Relaxed structures from a DFT study of rutile TiO2 with 1 Si for Ti in 8 formula units; (110) film clamped to the lattice of SnO2

They can include metastable forms, forms that only their symmetry keeps from distorting, and reference structures, such as a clean host or a free molecule. Many lattices were held, and may come from another functional. Learned potentials proposed many of the starting structures, and made any amorphous part.

A crystal, started in the rutile structure (16 O, 1 Si and 7 Ti atoms), relaxed in PBEsol while clamped as a (110) film:
24
Lattice="4.4213 4.4825 0.5051 4.7551 -4.7551 0 -4.5937 0.1308 -6.6753" pbc="T T T"
O -1.441 -1.403 -6.563
O -3.236 1.308 -6.437
O -0.832 0.798 -4.981
Ti 2.331 -2.745 -4.836
O 0.497 3.502 -4.655
O 1.124 -1.113 -4.628
O 3.344 0.767 -4.395
Ti 2.115 2.444 -4.294
O 1.41 -3.68 -3.692
Ti 0.195 -0.189 -3.472
Ti 4.22 -0.2 -3.222
O 1.179 1.426 -3.079
O 2.937 3.195 -2.852
O 3.135 -1.788 -2.71
O 0.784 -0.85 -1.77
O 3.564 0.712 -1.525
O 3.867 -3.783 -1.242
Si 2.843 -2.506 -1.225
O 5.452 -1.193 -1.151
Ti 1.984 2.327 -1.204
Ti 4.459 0.101 -0.087
O 5.867 1.293 -0.129
O 3.021 2.956 0.202
Ti 4.48 4.211 0.244

A crystal, started in the rutile structure (16 O, 1 Si and 7 Ti atoms), relaxed in r2SCAN+rVV10 while clamped as a (110) film:
24
Lattice="4.4352 4.4623 0.4367 4.7383 -4.7383 0 -4.5913 0.1334 -6.6201" pbc="T T T"
O -1.393 -1.409 -6.535
O -3.258 1.33 -6.413
O -0.846 0.825 -4.954
Ti 2.297 -2.704 -4.8
O 0.54 3.476 -4.667
O 1.075 -1.077 -4.642
O 3.372 0.711 -4.441
Ti 2.118 2.396 -4.354
O 1.392 -3.637 -3.638
Ti 0.169 -0.179 -3.431
Ti 4.24 -0.207 -3.212
O 1.209 1.399 -3.074
O 2.944 3.166 -2.918
O 3.107 -1.775 -2.713
O 0.769 -0.874 -1.742
O 3.581 0.722 -1.52
O 3.84 -3.792 -1.322
Ti 1.991 2.318 -1.25
Si 2.839 -2.512 -1.233
O 5.454 -1.169 -1.235
Ti 4.478 0.093 -0.085
O 5.908 1.289 -0.111
O 3.014 2.96 0.179
Ti 4.475 4.198 0.189

A crystal, started in the rutile structure (16 O, 1 Si and 7 Ti atoms), relaxed in LDA while clamped as a (110) film:
24
Lattice="4.3523 4.4273 0.4631 4.7204 -4.7203 0 -4.5391 0.1437 -6.6153" pbc="T T T"
O -1.418 -1.391 -6.524
O -3.212 1.312 -6.369
O -0.818 0.797 -4.944
Ti 2.346 -2.679 -4.777
O 1.119 -1.094 -4.588
O 0.482 3.464 -4.645
O 3.301 0.773 -4.385
Ti 2.103 2.425 -4.289
O 1.421 -3.64 -3.653
Ti 0.193 -0.179 -3.424
Ti 4.182 -0.19 -3.208
O 1.169 1.429 -3.044
O 2.896 3.171 -2.844
O 3.111 -1.798 -2.742
O 0.813 -0.853 -1.751
O 3.493 0.691 -1.543
O 3.857 -3.765 -1.267
Si 2.824 -2.503 -1.25
O 5.365 -1.198 -1.18
Ti 1.903 2.263 -1.226
O 5.792 1.249 -0.183
Ti 4.385 0.085 -0.099
O 2.97 2.917 0.176
Ti 4.417 4.142 0.212
